Relaxed structures: amorphous Ge32As18Te28Se22

A learned potential made each cell by melting and quenching, and DFT then relaxed it at 0 K.

A cell of the glass, with its volume free (18 As, 32 Ge, 22 Se and 28 Te atoms), relaxed in r2SCAN+rVV10:
100
Lattice="14.4125 0 0 0 14.4125 0 0 0 14.4125" pbc="T T T"
Ge 8.751 12.685 0.177
Se 0.999 5.106 0.297
As 1.992 12.655 0.382
Se 7.674 5.865 0.486
Ge 1.271 2.715 0.621
Te 11.687 7.044 0.585
Ge 6.62 3.782 1.045
Te 0.92 10.427 1.19
Te 8.499 1.99 1.339
Ge 10.282 4.453 1.422
Te 4.595 7.934 1.614
As 4.1 11.997 1.611
Ge 13.56 5.556 1.729
Te 5.495 14.248 1.795
Ge 3.771 5.483 2.083
Ge 1.413 13.759 2.5
Se 12.525 3.656 2.572
Se 8.426 8.348 2.602
Se 9.152 12.534 2.673
Ge 10.77 7.905 2.914
Se 0.244 7.338 2.989
Te 11.982 10.242 3.03
Se 13.535 13.318 3.017
Te 1.73 1.877 3.057
Te 5.572 4.006 3.439
Ge 7.077 13.181 3.616
As 1.876 10.297 3.71
As 3.031 12.439 3.84
Ge 2.159 6.165 3.878
Ge 6.964 6.429 4.353
Te 5.894 10.933 4.366
Se 11.036 0.812 4.46
Te 9.169 4.851 4.465
Ge 8.188 9.749 4.577
As 11.302 6.369 4.838
Ge 10.241 11.138 4.845
Te 3.536 7.842 5.333
Ge 13.162 8.957 5.257
Ge 13.714 12.757 5.336
Te 0.945 4.454 5.369
Te 7.206 0.426 5.74
As 0.51 10.683 5.744
Ge 11.328 13.224 5.69
Ge 9.682 1.469 6.346
Se 7.898 8.151 6.399
Te 0.431 0.395 6.467
Te 4.991 5.8 6.75
Ge 10.258 7.737 6.653
Te 3.889 1.638 6.804
Se 11.314 9.903 6.873
Ge 2.937 4.044 7.015
Te 12.612 3.41 7.54
Se 6.899 3.645 7.639
Se 7.373 11.429 7.57
Ge 9.706 3.766 7.656
Te 0.102 7.308 7.788
Te 10.668 14.01 8.07
Ge 7.816 13.684 8.377
Te 3.379 11.755 8.591
Ge 12.74 5.579 8.859
Ge 0.356 14.037 8.958
As 1.628 4.261 9.105
As 2.305 6.632 9.068
Te 10.471 6.866 9.088
Se 13.489 12.019 9.155
Ge 3.779 1.232 9.376
As 8.125 10.177 9.487
Se 9.596 2.342 9.795
Ge 7.302 2.886 9.823
As 6.026 8.921 9.951
As 2.493 13.639 10.118
Se 13.95 1.443 10.317
Se 3.326 3.295 10.48
As 0.576 7.858 10.559
Te 5.988 0.774 10.707
Ge 4.387 10.564 10.685
As 8.324 12.034 11.115
Te 13.592 5.723 11.347
As 0.214 11.276 11.261
Se 6.714 4.559 11.464
As 11.615 13.504 11.531
As 10.634 11.22 11.591
Se 13.349 9.5 12.098
Se 8.951 7.744 12.241
As 0.537 0.469 12.345
Ge 6.749 8.726 12.302
Te 2.745 9.162 12.296
Te 4.922 12.302 12.538
Ge 8.541 5.45 12.676
Se 3.773 5.673 12.661
As 13.587 12.854 12.851
Ge 8.873 1.832 12.986
Te 10.657 3.937 12.96
Ge 7.208 11.073 13.182
Ge 4.709 7.739 13.413
Te 10.835 0.198 13.798
Se 3.297 2.131 13.878
Se 13.772 1.677 14.083
Te 10.565 10.758 14.16
Ge 4.363 4.173 14.408

A cell of the glass, with its volume free (18 As, 32 Ge, 22 Se and 28 Te atoms), relaxed in r2SCAN+rVV10:
100
Lattice="14.3467 0 0 0 14.3467 0 0 0 14.3467" pbc="T T T"
Ge 7.337 2.854 0.13
Te 7.336 5.46 0.106
As 6.682 13.015 0.075
Se 4.711 11.725 0.537
Se 3.804 8.091 0.846
Se 13.778 13.883 0.916
As 11.132 2.855 1.019
Se 12.936 5.388 0.974
Ge 0.675 6.6 1.049
Te 7.693 9.104 1.127
Te 10.599 11.851 1.058
Se 9.059 1.648 1.392
Se 5.45 2.493 1.497
As 2.27 9.888 1.529
Ge 8.044 11.666 1.615
Te 2.375 4.811 1.91
Ge 6.215 0.26 2.227
Se 0.452 8.534 2.407
Ge 7.274 5.321 2.793
Se 3.901 13.979 2.819
Ge 12.291 2.275 3.235
Se 9.701 5.153 3.158
Se 10.629 9.018 3.163
Te 0.515 1.531 3.293
Te 14.061 11.593 3.786
Te 3.466 6.345 3.915
Te 3.881 10.076 3.908
As 7.615 12.479 3.919
Te 11.086 0.21 4.173
Ge 5.126 12.509 4.187
Ge 9.446 7.245 4.256
As 6.988 7.288 4.294
Ge 6.174 3.794 4.516
Te 12.653 4.376 4.799
As 10.537 10.686 4.906
Se 7.871 2.197 5.007
Se 4.158 2.666 5.176
Ge 1.541 10.468 5.235
Ge 13.506 13.936 5.274
Ge 0.569 3.192 5.362
As 8.079 10.508 5.363
Ge 2.701 4.51 5.608
As 0.503 8.298 6.047
As 6.727 5.602 6.136
Se 10.528 6.979 6.341
Se 5.396 13.611 6.317
As 8.726 4.027 6.382
Se 2.007 12.337 6.619
Te 4.993 9.558 6.664
Ge 11.018 9.245 6.875
As 13.391 9.842 7.325
Te 0.665 1.605 7.441
Ge 4.213 11.89 7.425
As 9.294 13.775 7.359
Te 11.72 12.709 7.501
As 7.88 11.707 7.551
Te 13.352 5.511 7.78
Te 3.354 5.536 7.928
Ge 1.776 7.629 8.075
Se 11.466 2.357 8.333
Te 7.499 3.307 8.623
Ge 9.25 9.923 8.577
Te 7.315 8.127 8.772
Se 2.94 9.344 9.263
Ge 13.597 3.343 9.376
As 13.198 9.067 9.649
As 0.076 6.95 9.679
Te 0.545 12.703 9.709
Ge 12.07 14.342 9.682
Ge 9.599 2.417 9.835
Te 2.96 2.061 9.881
Te 10.408 6.475 9.882
Te 4.842 12.473 9.921
Te 9.251 14.106 10.029
Ge 0.954 10.135 10.342
Ge 2.761 13.867 10.516
Se 9.687 10.4 10.883
Te 5.87 5.49 10.977
Ge 11.899 4.737 11.192
Ge 7.091 7.832 11.386
Ge 9.601 8.1 11.726
Se 5.562 9.563 11.91
Se 10.138 3.17 12.031
Te 1.715 4.903 11.965
Te 12.26 12.281 11.991
Te 6.779 1.681 12.186
Ge 4.311 2.512 12.17
Se 13.566 1.692 12.365
Te 1.302 9.628 12.889
As 2.353 13.342 12.891
Ge 14.284 13.722 12.903
As 4.265 4.912 13.005
Ge 0.485 7.124 13.003
Ge 12.42 6.299 13.123
As 10.37 13.514 13.406
Se 10.968 8.13 13.661
Ge 0.727 3.047 13.984
Te 2.928 1.229 14.115
Ge 12.035 0.862 14.243
Ge 5.469 9.569 14.265

A cell of the glass, with its volume free (18 As, 32 Ge, 22 Se and 28 Te atoms), relaxed in r2SCAN+rVV10:
100
Lattice="14.3979 0 0 0 14.3979 0 0 0 14.3979" pbc="T T T"
Ge 3.718 0.013 0.031
Te 9.972 4.476 0.026
Ge 1.099 7.469 0.202
As 4.589 8.948 0.645
Ge 8.606 12.72 0.59
Se 5.887 0.815 0.669
Se 9.958 0.252 0.848
As 2.064 11.717 0.9
As 3.301 6.929 1.202
Se 13.486 1.973 1.452
Te 10.145 10.817 1.493
Ge 12.298 6.365 1.619
Ge 0.435 3.958 1.728
Ge 6.682 8.113 1.734
Te 13.756 8.833 1.714
Se 6.589 12.384 1.913
Te 6.496 5.471 2.072
Se 2.609 13.786 2.068
As 2.884 4.001 2.283
Ge 9.124 4.85 2.504
Te 3.57 10.302 2.588
Te 7.739 1.878 3.17
Se 13.852 5.42 3.335
Te 10.27 7.048 3.369
As 14.358 12.864 3.427
Ge 13.852 0.88 3.533
As 3.201 1.942 3.703
Ge 8.9 10.618 3.743
Ge 7.035 13.74 3.837
Se 7.005 9.155 3.913
As 12.009 12.519 4.287
Ge 9.772 3.364 4.468
As 11.662 0.569 4.714
Te 3.835 5.864 4.803
As 0.989 2.236 4.871
Se 8.731 12.625 5.038
Se 4.974 13.559 5.063
Te 1.075 9.17 5.159
Se 10.562 9.802 5.218
Ge 6.664 2.819 5.423
Ge 4.236 3.342 5.545
Se 8.078 4.704 5.735
As 0.751 12.651 5.773
Ge 9.492 7.726 6.098
As 12.813 12.094 6.588
As 0.906 0.568 6.698
Ge 13.418 9.657 6.71
Te 5.247 8.076 6.784
Ge 12.85 0.986 6.852
Te 12.56 3.621 6.89
Te 1.846 5.833 6.943
Te 7.942 1.161 7.052
Te 12.061 7.33 7.083
Ge 5.914 13.942 7.227
Ge 2.042 9.433 7.604
Ge 2.837 3.178 7.694
Se 3.306 11.398 8.011
Se 6.887 11.997 8.28
Ge 5.316 10.199 8.41
Se 4.292 0.666 8.545
As 3.296 7.479 8.459
Te 9.148 9.464 8.732
Se 0.063 9.81 8.878
Ge 11.91 0.499 9.129
Ge 9.546 5.475 9.099
Te 9.723 13.461 9.195
Ge 13.422 3.736 9.363
Ge 5.996 2.272 9.569
As 11.489 8.474 9.57
Te 4.216 4.395 9.655
Te 0.912 1.927 9.823
Te 0.309 5.953 9.804
Se 7.244 6.106 9.955
Se 13.271 13.144 10.208
Se 9.332 3.292 10.33
Ge 11.567 2.578 10.51
As 7.8 8.278 10.734
Se 5.644 9.428 10.688
Se 10.878 6.642 10.918
Ge 1.985 4.065 11.239
Te 2.288 12.542 11.346
Se 5.562 1.17 11.75
As 9.682 13.892 11.78
Ge 0.369 0.016 11.946
Ge 11.826 12.594 12.169
Te 11.349 10.024 12.366
Te 7.895 12.146 12.528
Te 1.334 9.18 12.636
Se 11.96 1.917 12.729
Te 3.94 5.931 13.23
Ge 9.444 1.905 13.347
Te 2.247 1.899 13.368
As 6.228 2.599 13.52
As 3.73 12.172 13.454
Ge 7.44 5.603 13.727
Te 14.383 5.198 13.834
Ge 13.572 10.172 13.778
Te 8.326 8.169 14.16
Te 13.615 12.777 14.157
Ge 4.013 3.546 14.393

A cell of the glass, with its volume free (18 As, 32 Ge, 22 Se and 28 Te atoms), relaxed in r2SCAN+rVV10:
100
Lattice="14.3662 0 0 0 14.3662 0 0 0 14.3662" pbc="T T T"
Te 8.286 4.164 0.044
Te 12.159 5.698 0.307
Ge 2.535 5.253 0.426
Te 3.586 9.499 0.38
As 11.991 10.236 0.69
Ge 8.683 12.337 0.745
Ge 1.844 11.355 0.949
Te 3.02 13.717 0.88
As 6.824 2.196 1.015
As 2.709 2.844 1.015
Ge 14.089 7.463 1.002
As 4.891 6.004 1.085
Te 12.427 12.777 1.346
Se 8.525 8.057 1.399
Ge 9.682 10.196 1.533
As 4.955 3.6 1.711
Te 6.379 12.12 1.994
Ge 13.499 3.432 2.207
Se 1.355 6.296 2.228
Ge 10.03 5.315 2.312
Te 10.073 13.818 2.384
Se 14.063 1.013 2.537
As 13.09 9.07 2.58
Se 10.987 3.11 2.881
Ge 0.662 10.563 3.079
Ge 5.231 3.577 4.123
Te 5.664 8.573 4.147
Te 3.61 12.485 4.071
Te 9.72 10.36 4.221
Ge 7.116 10.861 4.23
Te 7.504 4.888 4.255
Se 1.842 8.995 4.411
Se 14.219 3.979 4.5
Te 7.832 0.756 4.657
Se 11.126 6.63 4.67
Ge 8.874 7.669 4.676
Te 13.836 12.257 4.733
Ge 14.014 1.616 4.834
Se 3.438 4.896 4.885
As 5.362 1.358 5.202
Ge 11.434 3.566 5.39
Ge 8.917 2.992 5.528
Ge 3.735 10.208 5.571
Ge 1.746 12.977 5.821
Se 11.93 1.092 5.873
Te 1.78 1.144 6.229
Se 6.44 11.963 6.203
Ge 5.835 7.405 6.61
Ge 14.269 9.57 6.849
Ge 4.712 5.115 6.94
Ge 12.08 7.108 6.862
Te 0.264 6.877 7.001
Ge 5.788 2.809 7.204
Se 11.77 9.431 7.212
Te 8.297 7.923 7.327
Se 8.066 3.035 7.772
Se 2.624 11.929 7.821
Ge 8.086 11.292 7.932
Se 4.441 8.752 8.055
As 13.623 3.272 8.225
Se 11.043 5.789 8.539
Te 13.335 12.903 8.58
Te 2.766 5.185 8.687
Te 8.898 13.88 8.828
Ge 10.713 11.766 9.029
As 11.521 2.181 9.09
Ge 0.771 10.851 9.074
Te 4.545 1.733 9.179
Te 6.615 5.453 9.617
As 13.062 5.153 9.746
Se 6.366 11.291 9.778
Se 0.688 2.152 9.855
Ge 5.566 7.831 10.008
Ge 13.184 0.686 10.142
As 4.41 4.081 10.405
As 7.501 9.358 10.579
Se 11.643 3.659 11.062
Ge 7.504 13.764 11.131
As 2.246 11.195 11.32
Te 7.52 2.046 11.559
Se 12.861 8.063 11.622
Te 10.79 11.206 11.695
Se 4.071 7.228 11.778
Se 9.416 6.762 12.062
Ge 2.539 9.02 12.403
As 12.816 14.1 12.427
Te 1.182 5.253 12.578
Ge 9.307 13.063 12.685
Te 5.357 13.277 12.703
Te 10.561 1.007 12.776
As 2.072 0.224 12.921
Se 6.863 9.752 12.859
As 3.334 2.361 13.041
Ge 0.451 7.76 12.987
Te 0.336 11.39 13.111
Ge 5.669 1.446 13.27
As 6.254 5.675 13.407
As 11.169 7.854 13.355
Ge 7.753 7.666 13.544
Te 14.288 1.563 13.579

A cell of the glass, with its volume free (18 As, 32 Ge, 22 Se and 28 Te atoms), relaxed in r2SCAN+rVV10:
100
Lattice="14.4024 0 0 0 14.4024 0 0 0 14.4024" pbc="T T T"
Te 0.995 11.02 0.227
Se 1.594 0.091 0.331
Te 8.987 2.788 0.376
Ge 9.827 12.481 0.377
Te 11.945 13.999 0.504
Te 11.376 10.363 0.743
Te 13.479 3.105 0.769
As 0.26 8.574 0.828
Ge 6.938 0.166 0.884
Te 4.157 7.044 1.011
Ge 8.093 6.889 1.098
Se 5.037 12.795 1.137
Ge 5.755 3.533 1.394
Te 10.771 6.692 1.577
Ge 2.004 7.584 2.309
Se 3.487 3.574 2.38
Te 8.443 12.749 2.58
Ge 3.833 1.182 2.677
Te 7.467 9 2.726
Se 6.341 1.577 2.915
Te 0.844 5.376 2.976
Ge 10.634 8.987 3.079
Te 7.169 5.128 3.217
Ge 5.634 7.206 3.188
Ge 9.822 0.653 3.387
Se 3.951 10.256 3.509
Se 14.331 1.443 3.743
Se 11.381 3.543 4.004
As 13.078 6.51 4.02
Te 13.232 9.087 4.088
Se 1.251 12.43 4.275
As 2.489 8.618 4.51
Te 11.685 13.294 4.642
Ge 3.348 11.82 5.199
Ge 1.265 0.158 5.263
As 3.518 1.099 5.287
Ge 13.039 2.636 5.411
As 4.554 7.555 5.359
As 5.038 13.602 5.441
As 9.487 4.205 5.502
As 10.072 6.656 5.459
Se 8.495 0.817 5.552
As 4.111 5.243 6.158
Ge 9.611 13.305 6.335
Ge 13.605 6.106 6.391
Te 8.738 10.834 6.42
Te 7.864 7.642 6.526
Ge 12.564 0.51 6.57
Se 0.135 3.909 6.686
As 6.46 4.514 6.678
Se 0.302 0.028 7.446
Se 0.829 7.417 7.52
As 3.32 2.255 7.615
As 5.796 2.279 7.608
As 11.438 6.427 7.566
Te 3.445 10.872 7.643
Se 12.899 10.464 7.703
Te 10.625 3.962 7.869
Ge 4.792 13.137 7.854
As 4.075 6.285 8.441
Te 10.882 14.262 8.526
Ge 8.043 11.186 8.943
As 6.322 5.347 9.013
Se 3.42 0.306 9.072
Se 6.845 13.253 9.144
Ge 8.063 7.688 9.296
Ge 0.396 10.139 9.306
Ge 11.933 11.851 9.331
Se 10.344 8.688 9.548
Se 6.486 9.509 9.57
Te 2.749 4.427 9.774
Se 13.115 5.219 9.896
Ge 0.886 6.434 9.875
As 5.73 3.107 9.963
Te 8.158 2.248 10.437
As 9.931 10.793 10.601
Te 14.133 12.634 10.556
Te 1.059 2 11.38
Ge 13.416 3.545 11.546
Se 11.465 2.113 11.624
Te 13.425 8.741 11.559
Ge 8.093 6.999 11.731
Te 3.267 8.476 11.777
Se 10.044 5.573 11.976
Te 4.048 12.232 11.961
Ge 8.395 3.866 12.451
Te 6.221 5.336 12.613
Ge 13.238 11.219 12.831
Te 8.285 12.991 12.754
Se 1.219 5.489 13.003
Ge 1.068 7.864 12.999
Se 8.381 8.838 13.252
Te 4.883 1.792 13.375
As 13.305 5.079 13.457
Ge 10.77 8.09 13.534
Ge 6.13 11.334 13.671
Ge 3.614 10.194 13.812
Ge 3.724 13.98 13.889
Ge 11.391 1.964 14.002
Ge 2.02 2.47 14.008

A cell of the glass, with its volume free (18 As, 32 Ge, 22 Se and 28 Te atoms), relaxed in r2SCAN+rVV10:
100
Lattice="14.332 0 0 0 14.332 0 0 0 14.332" pbc="T T T"
Se 1.712 1.675 0.169
Te 0.022 9.196 0.195
Se 10.707 2.384 0.259
Se 8.278 5.219 0.55
Se 10.432 8.507 0.645
Ge 4.613 5.861 0.779
Te 4.381 8.827 0.859
As 5.07 0.377 0.97
Ge 8.013 12.904 1.011
Se 10.463 12.849 1.051
Ge 8.189 9.138 1.459
Te 13.137 5.272 1.728
Te 5.467 2.918 1.847
Ge 1.945 8.218 1.764
Te 2.122 5.632 1.898
Ge 2.879 0.748 2.014
Ge 7.877 6.686 2.417
Ge 11.073 2.59 2.61
Te 13.137 0.911 2.832
As 6.475 13.802 2.792
Se 5.692 5.9 3.011
As 5.131 11.792 3.207
Se 1.763 13.368 3.198
Ge 11.005 13.61 3.247
Se 8.838 10.609 3.336
As 3.366 2.677 3.459
As 11.602 4.64 3.766
Te 9.28 1.231 3.921
Se 12.338 9.753 3.912
Te 2.17 9.516 4.062
Ge 9.282 5.624 4.234
Ge 3.687 13.233 4.63
Ge 6.862 10.795 4.656
Ge 11.84 11.884 4.98
As 4.39 1.258 5.217
Ge 14.203 8.922 5.212
Te 5.858 8.508 5.281
Se 14.12 6.536 5.422
Ge 13.208 1.056 5.512
Te 7.347 3.999 5.568
Se 9.811 7.495 5.672
As 0.703 2.711 5.814
Te 3.934 5.188 5.848
Te 14.012 12.952 6
Te 8.122 12.761 6.145
Ge 10.92 1.275 6.684
Se 2.496 1.398 6.757
Ge 1.8 6.318 6.802
As 7.708 7.252 6.826
Te 2.766 12.08 6.782
As 10.318 11.292 6.89
Te 13.472 9.826 7.635
As 8.029 2.741 7.829
Te 11.741 3.518 7.861
Te 3.066 8.364 7.88
Ge 14.283 2.854 8.225
Ge 3.856 3.892 8.242
As 4.903 11.551 8.192
Ge 6.522 13.565 8.292
As 5.819 1.787 8.375
Te 7.719 9.375 8.393
Te 10.882 13.216 8.61
Te 1.315 5.031 9.032
Se 9.567 5.953 9.099
Ge 12.405 7.567 9.156
Te 5.474 5.965 9.345
Ge 1.13 9.192 9.323
Ge 7.661 4.565 9.438
As 14.026 0.376 9.557
As 13.138 12.247 9.791
Ge 9.001 8.015 10.187
As 3.968 11.851 10.531
Te 2.077 0.541 10.591
As 1.524 11.262 10.579
Te 7.735 12.73 10.6
Se 11.054 9.027 10.652
Se 14.237 7.887 10.831
Ge 5.964 2.018 10.889
Te 5.172 9.531 10.993
Se 10.646 1.317 11.123
Se 7.847 3.386 11.501
Ge 12.937 1.166 11.655
Se 4.056 3.109 11.784
As 6.023 14.117 12.095
Ge 5.159 5.334 12.158
Se 2.852 6.387 12.191
Se 7.784 7.581 12.187
Se 13.775 3.342 12.267
Se 11.143 5.632 12.302
Te 12.46 11.819 12.278
Ge 9.843 13.649 12.333
Ge 3.515 8.559 12.703
Ge 1.716 10.19 12.81
Ge 1.483 14.081 13.071
As 13.402 13.932 13.505
Ge 9.546 6.774 13.636
Te 7.851 0.758 13.746
Te 7.332 10.969 13.795
Ge 12.135 4.152 13.864
Te 3.013 12.167 13.969
